Relaxed structures from a DFT study of a Si dangling bond (backed by three O) near the interface of SiO2 on Si(001) (model 2)

They can include metastable forms and reference structures, such as a clean host or a free molecule. Learned potentials proposed many of the starting structures, and made any amorphous part.

A reaction's end (FH6O84Si167, net moment 1 μB), relaxed in HSE06:
258
Lattice="12.1738 0 0 0 12.1738 0 0.0833 -0.0539 29.9199" pbc="T T T"
H 12.073 8.153 0.058
Si 9.047 6.942 0.255
Si 7.037 10.756 0.588
Si 4.097 5.258 0.688
O 7.837 7.943 0.677
Si 0.914 0.403 0.841
O 8.567 5.572 0.958
H 3.509 1.236 1.127
Si 10.06 3.026 1.129
O 3.87 6.807 1.079
Si 11.142 7.748 1.126
Si 4.895 1.761 1.247
Si 0.017 4.114 1.245
O 2.035 11.429 1.153
Si 10.905 11.645 1.308
O 2.982 9.107 1.886
Si 7.311 8.838 1.973
Si 6.137 0.062 2.244
Si 1.13 2.34 2.302
Si 8.728 4.595 2.268
Si 4.73 3.764 2.385
Si 3.537 7.663 2.432
Si 9.915 1.164 2.508
Si 12.049 6.074 2.496
Si 10.985 9.649 2.494
Si 2.506 10.566 2.465
Si 5.582 8.008 3.523
Si 6.732 4.27 3.553
Si 9.022 9.187 3.642
Si 4.341 11.497 3.631
Si 7.925 0.665 3.656
Si 2.953 3.001 3.69
Si 1.798 6.683 3.722
Si 10.265 5.465 3.843
Si 0.635 10.221 3.842
Si 11.649 1.821 3.888
Si 6.122 6.128 4.899
Si 3.674 1.165 4.985
Si 7.3 2.48 5.003
Si 4.936 9.717 5.028
Si 8.488 10.995 5.03
Si 2.389 4.837 5.057
Si 9.64 7.353 5.063
Si 0.047 12.108 5.137
Si 10.966 3.661 5.171
Si 1.218 8.432 5.185
Si 4.287 5.479 6.312
Si 1.892 0.562 6.425
Si 5.482 1.828 6.36
Si 9.108 3.03 6.434
Si 7.852 6.699 6.407
Si 11.501 7.885 6.45
Si 3.102 9.095 6.412
Si 6.702 10.361 6.413
Si 10.335 11.538 6.411
Si 0.615 4.27 6.493
Si 6.094 0.01 7.745
Si 4.877 3.66 7.72
Si 3.677 7.266 7.748
Si 9.737 1.192 7.763
Si 1.248 2.396 7.772
Si 8.5 4.871 7.766
Si 12.144 6.088 7.824
Si 7.277 8.528 7.767
Si 10.939 9.728 7.786
Si 2.478 10.919 7.778
Si 7.922 0.577 9.11
Si 11.582 1.774 9.114
Si 3.066 3.034 9.114
Si 6.686 4.244 9.123
Si 1.835 6.712 9.123
Si 5.463 7.912 9.128
Si 9.107 9.115 9.121
Si 0.62 10.33 9.116
Si 4.289 11.569 9.12
Si 10.318 5.456 9.152
Si 3.664 1.201 10.487
Si 7.288 2.382 10.457
Si 10.942 3.594 10.458
Si 2.444 4.869 10.452
Si 6.097 6.094 10.468
Si 9.728 7.311 10.485
Si 1.225 8.532 10.504
Si 4.871 9.751 10.48
Si 8.527 10.941 10.484
Si 12.193 12.13 10.507
Si 9.117 2.951 11.801
Si 0.601 4.245 11.778
Si 4.275 5.474 11.807
Si 7.911 6.722 11.841
Si 11.545 7.932 11.848
Si 6.695 10.361 11.829
Si 1.856 0.558 11.867
Si 5.484 1.784 11.856
Si 3.047 9.18 11.854
Si 10.363 11.496 11.861
Si 1.248 2.436 13.123
Si 8.503 4.814 13.074
Si 12.12 6.061 13.118
Si 3.689 7.327 13.124
Si 9.708 1.127 13.195
Si 4.908 3.652 13.162
Si 7.351 8.594 13.2
Si 6.029 12.116 13.249
Si 10.984 9.714 13.308
Si 2.431 10.936 13.331
Si 11.594 1.791 14.429
Si 1.802 6.73 14.359
Si 3.085 3.029 14.476
Si 6.746 4.259 14.511
Si 10.269 5.411 14.45
Si 5.52 7.946 14.489
Si 7.867 0.506 14.578
Si 9.14 9.148 14.678
Si 0.606 10.333 14.746
Si 4.264 11.49 14.734
Si 2.545 4.97 15.662
Si 7.394 2.429 15.83
Si 10.961 3.585 15.77
Si 6.362 6.196 15.79
Si 9.402 7.099 15.845
Si 3.666 1.276 15.938
Si 12.162 0.138 15.98
Si 1.159 8.336 15.955
Si 4.852 9.552 16.087
Si 8.489 10.966 16.12
O 7.87 6.651 16.422
Si 0.611 4.475 16.913
Si 4.229 6.022 16.991
Si 11.486 7.269 17.098
Si 10.105 0.258 17.189
Si 5.558 1.984 17.172
Si 9.338 2.571 17.165
Si 1.792 0.92 17.317
Si 3.21 8.2 17.26
Si 6.745 9.943 17.501
O 12.121 5.837 17.567
O 5.31 3.32 18.068
O 6.022 0.851 18.244
H 2.158 11.977 18.224
Si 1.465 3.01 18.478
O 11.335 8.033 18.523
O 9.084 3.277 18.661
Si 4.269 4.402 18.667
O 2.996 8.492 18.878
O 2.89 3.615 19.015
Si 6.008 11.592 18.962
O 9.942 10.141 19.139
Si 7.277 8.399 19.323
Si 10.519 11.635 19.327
O 8.827 7.851 19.424
O 6.255 7.131 19.495
Si 10.249 8.618 19.527
O 4.534 11.36 19.604
O 0.49 2.943 19.781
O 12.07 11.683 19.835
O 4.877 4.936 20.073
O 7.053 11.682 20.223
Si 8.908 3.185 20.26
Si 2.942 8.309 20.478
H 7.059 9.216 20.542
O 9.659 0.039 20.596
O 7.906 1.962 20.637
Si 5.381 6.357 20.632
O 2.33 0.018 20.788
Si 8.144 0.416 20.927
O 1.446 7.9 20.947
Si 3.648 11.256 20.937
O 10.329 2.88 20.952
O 8.253 4.483 20.979
O 4.076 7.26 20.994
O 10.969 8.644 20.969
Si 0.754 12.11 21.145
Si 11.915 2.761 21.18
O 3.241 9.725 21.19
Si 12.196 7.896 21.706
O 0.179 1.313 21.752
O 11.713 6.364 21.816
O 6.317 5.991 21.919
O 4.532 11.717 22.208
O 0.131 3.846 22.296
Si 7.355 4.8 22.3
O 0.634 10.99 22.282
F 7.973 0.134 22.507
O 6.613 3.431 22.776
Si 12.019 5.277 22.955
O 0.106 8.632 23.165
Si 0.088 10.198 23.547
O 8.269 5.248 23.57
Si 4.579 0.026 23.731
O 5 1.569 23.734
O 1.16 5.784 23.72
O 10.751 10.763 23.848
H 7.975 11.241 23.784
O 10.829 5.292 24.033
Si 6.119 2.657 24.103
O 3.155 11.95 24.436
Si 9.427 4.815 24.622
O 8.171 10.755 24.624
O 5.715 11.369 24.55
O 9.529 3.197 24.751
O 1.004 10.48 24.85
O 7.321 1.863 24.871
O 3.24 5.27 25.038
O 5.632 6.352 24.962
O 6.413 8.863 24.981
O 5.456 3.743 25.078
Si 9.81 11.147 25.077
Si 1.653 5.43 25.201
O 9.642 0.557 25.258
Si 6.631 10.386 25.387
Si 8.819 1.96 25.487
Si 4.744 5.107 25.511
Si 2.399 11.001 25.498
O 0.992 4.005 25.63
Si 6.067 7.576 25.911
O 3.361 9.76 25.88
O 9.19 5.481 26.08
O 1.259 6.66 26.182
O 10.132 10.14 26.263
O 2.915 2.483 26.588
O 0.454 1.586 26.816
Si 1.381 2.94 26.795
O 7.379 7.24 26.771
O 4.852 7.931 26.902
O 2.122 11.764 26.883
O 6.702 10.596 26.969
O 8.786 2.235 27.06
O 4.758 5.175 27.12
H 3.617 2.656 27.222
Si 8.284 6.013 27.316
Si 3.736 9.023 27.284
O 11.994 8.533 27.474
Si 1.076 7.458 27.581
Si 11.076 9.879 27.585
Si 0.867 0.246 27.659
O 11.93 11.245 27.705
O 7.306 4.801 27.774
O 2.409 8.343 27.892
O 5.417 2.922 28.099
O 1.131 3.717 28.166
Si 5.77 4.509 28.177
O 5.52 0.305 28.271
O 4.459 10.058 28.305
Si 5.86 10.89 28.407
O 9.266 0.163 28.537
Si 8.873 1.733 28.586
O 9.151 6.579 28.556
O 0.923 6.307 28.716
O 10.001 9.811 28.795
Si 5.85 1.685 29.073
O 1.207 0.695 29.167
O 7.443 1.846 29.311
Si 1.298 4.818 29.322
O 9.874 2.66 29.432
O 5.477 5.135 29.62
Si 9.389 11.114 29.642
O 2.87 4.758 29.757
